Relaxed structures: Im-3m Ta(110) on Pnma YF3(111)

8 cells of Ta(110) on 1 of YF3(111), with [1-1-2] along [10-1]; the film is strained by +1.6% and −4.6% in the plane and +2.0% along its normal. The learned potential PET-MAD placed the film on the substrate, for up to three pairs of terminations. DFT then relaxed up to 6 Å on each side of the interface, with the rest of the substrate held and the rest of the film rigid, and the same atoms of each slab alone.

The interface (F72Ta40Y24), relaxed in r2SCAN+rVV10:
136
Lattice="7.7075 0 0 2.4434 7.7188 0 0 0 43.2" pbc="T T F"
F 3.552 3.007 6.524
F 8.064 5.267 6.79
F 1.348 1.551 7.116
F 5.989 7.612 7.093
Y 1.575 3.658 7.566
F 3.412 5.198 7.592
F 9.597 7.419 7.692
Y 4.971 3.545 8.054
Y 4.04 7.314 8.203
F 7.195 3.179 8.344
F 5.757 5.55 8.413
Y 7.6 6.913 8.433
F 5.394 1.487 8.802
F 3.032 2.949 9.137
F 8.951 5.172 9.203
F 3.292 0.2 9.638
F 0.926 1.131 9.721
F 5.357 3.683 10.219
F 3.666 6.117 10.239
F 8.897 7.484 10.354
Y 6.758 1.968 10.71
F 8.596 3.321 10.912
F 7.04 5.761 10.873
Y 2.607 1.795 11.125
Y 9.205 5.488 11.443
F 3.212 3.951 11.627
F 4.796 1.478 11.737
Y 5.076 5.282 11.86
F 5.333 7.52 12.181
F 0.525 1.186 12.292
F 6.507 3.548 12.396
F 3.228 6.203 12.836
F 8.611 7.128 12.929
F 2.889 2.064 13.369
F 8.871 4.426 13.473
F 6.507 5.811 13.583
Y 4.319 0.346 13.894
F 4.601 4.142 14.014
F 6.168 1.672 14.116
Y 0.159 0.137 14.291
Y 6.793 3.808 14.649
F 0.785 2.274 14.825
F 4.795 7.522 14.927
Y 2.634 3.6 15.047
F 2.889 5.854 15.357
F 8.233 7.239 15.467
F 4.064 1.882 15.572
F 8.492 4.536 16.012
F 6.168 5.462 16.105
F 0.446 0.398 16.544
F 6.427 2.759 16.649
F 4.064 4.144 16.759
Y 4.319 6.398 17.069
F 2.158 2.476 17.189
F 3.725 0.005 17.292
Y 7.867 6.19 17.467
Y 4.35 2.142 17.825
F 6.049 0.608 18
F 2.352 5.856 18.103
Y 7.898 1.934 18.223
F 8.153 4.188 18.533
F 5.79 5.572 18.643
F 1.62 0.215 18.748
F 6.049 2.87 19.188
F 3.725 3.795 19.28
F 8.153 6.45 19.72
F 3.984 1.093 19.825
F 1.606 2.486 19.959
Y 1.877 4.732 20.246
F 7.426 0.808 20.411
F 3.709 6.054 20.447
Y 5.41 4.528 20.654
Y 1.929 0.476 21
F 6.059 6.649 21.136
F 7.607 4.162 21.267
Y 5.451 0.264 21.399
F 5.712 2.507 21.736
F 3.389 3.881 21.801
F 9.251 6.24 21.944
F 3.642 1.231 22.4
F 1.294 2.006 22.564
F 5.743 4.753 22.94
F 4.058 7.103 22.863
F 6.736 0.772 23.279
Y 7.161 3.03 23.387
F 1.369 4.216 23.515
F 7.246 6.958 23.471
Y 3.111 2.861 23.87
Y 9.28 6.337 24.226
F 3.531 5.015 24.269
Y 5.336 6.383 24.524
F 5.29 2.858 24.736
F 2.988 0.938 24.988
F 7.346 4.951 24.985
F 8.231 2.261 25.126
F 3.234 7.355 25.182
Ta 5.307 3.047 27.106
Ta 7.888 5.081 27.129
Ta 2.998 1.222 27.187
Ta 8.046 2.225 27.215
Ta 2.856 7.061 27.23
Ta 2.791 4.214 27.436
Ta 5.52 0.164 27.468
Ta 5.35 5.951 27.661
Ta 6.671 4.098 29.611
Ta 9.209 6.053 29.631
Ta 1.628 0.274 29.655
Ta 6.766 1.248 29.671
Ta 4.152 2.187 29.662
Ta 1.539 3.139 29.656
Ta 6.654 7.03 29.749
Ta 4.052 5.063 29.782
Ta 5.457 0.258 32.036
Ta 2.872 1.223 32.036
Ta 7.995 2.187 32.036
Ta 5.41 3.152 32.036
Ta 2.825 4.117 32.036
Ta 7.947 5.082 32.036
Ta 5.362 6.047 32.036
Ta 2.778 7.012 32.036
Ta 1.603 0.258 34.432
Ta 6.726 1.223 34.432
Ta 4.141 2.187 34.432
Ta 1.556 3.152 34.432
Ta 6.678 4.117 34.432
Ta 4.094 5.082 34.432
Ta 9.216 6.047 34.432
Ta 6.631 7.012 34.432
Ta 5.457 0.255 36.691
Ta 2.872 1.22 36.691
Ta 7.995 2.185 36.691
Ta 5.41 3.15 36.691
Ta 2.825 4.114 36.691
Ta 7.948 5.079 36.691
Ta 5.363 6.044 36.691
Ta 2.778 7.009 36.691

The strained slab of Im-3m Ta(110) alone (Ta40), relaxed in r2SCAN+rVV10:
40
Lattice="7.7075 0 0 2.4434 7.7188 0 0 0 22.4" pbc="T T F"
Ta 5.477 0.257 6.571
Ta 2.892 1.22 6.571
Ta 8.015 2.186 6.571
Ta 5.43 3.151 6.571
Ta 2.845 4.114 6.571
Ta 7.967 5.081 6.572
Ta 5.382 6.045 6.571
Ta 2.798 7.009 6.571
Ta 1.623 0.255 8.85
Ta 6.746 1.221 8.85
Ta 4.161 2.185 8.85
Ta 1.576 3.15 8.85
Ta 6.699 4.115 8.85
Ta 4.114 5.08 8.85
Ta 9.236 6.045 8.85
Ta 6.652 7.01 8.85
Ta 5.477 0.255 11.201
Ta 2.892 1.22 11.201
Ta 8.015 2.185 11.201
Ta 5.43 3.15 11.201
Ta 2.845 4.115 11.201
Ta 7.968 5.08 11.201
Ta 5.383 6.045 11.201
Ta 2.798 7.009 11.201
Ta 1.623 0.256 13.598
Ta 6.746 1.22 13.598
Ta 4.161 2.185 13.598
Ta 1.576 3.15 13.598
Ta 6.699 4.115 13.598
Ta 4.114 5.08 13.598
Ta 9.236 6.045 13.598
Ta 6.651 7.01 13.598
Ta 5.477 0.253 15.857
Ta 2.892 1.218 15.857
Ta 8.015 2.183 15.857
Ta 5.43 3.147 15.857
Ta 2.845 4.112 15.857
Ta 7.968 5.077 15.857
Ta 5.383 6.042 15.857
Ta 2.798 7.007 15.857
